Relaxed crystal structures

ScVSi (P4/nmm), relaxed in PBEsol:
{"group": "P4/nmm", "origin": 2, "cell": {"a": 3.69, "c": 7.107}, "sites": [["Sc", "2c", 0.25, 0.25, 0.351], ["V", "2a", 0.75, 0.25, 0], ["Si", "2c", 0.25, 0.25, 0.756]]}
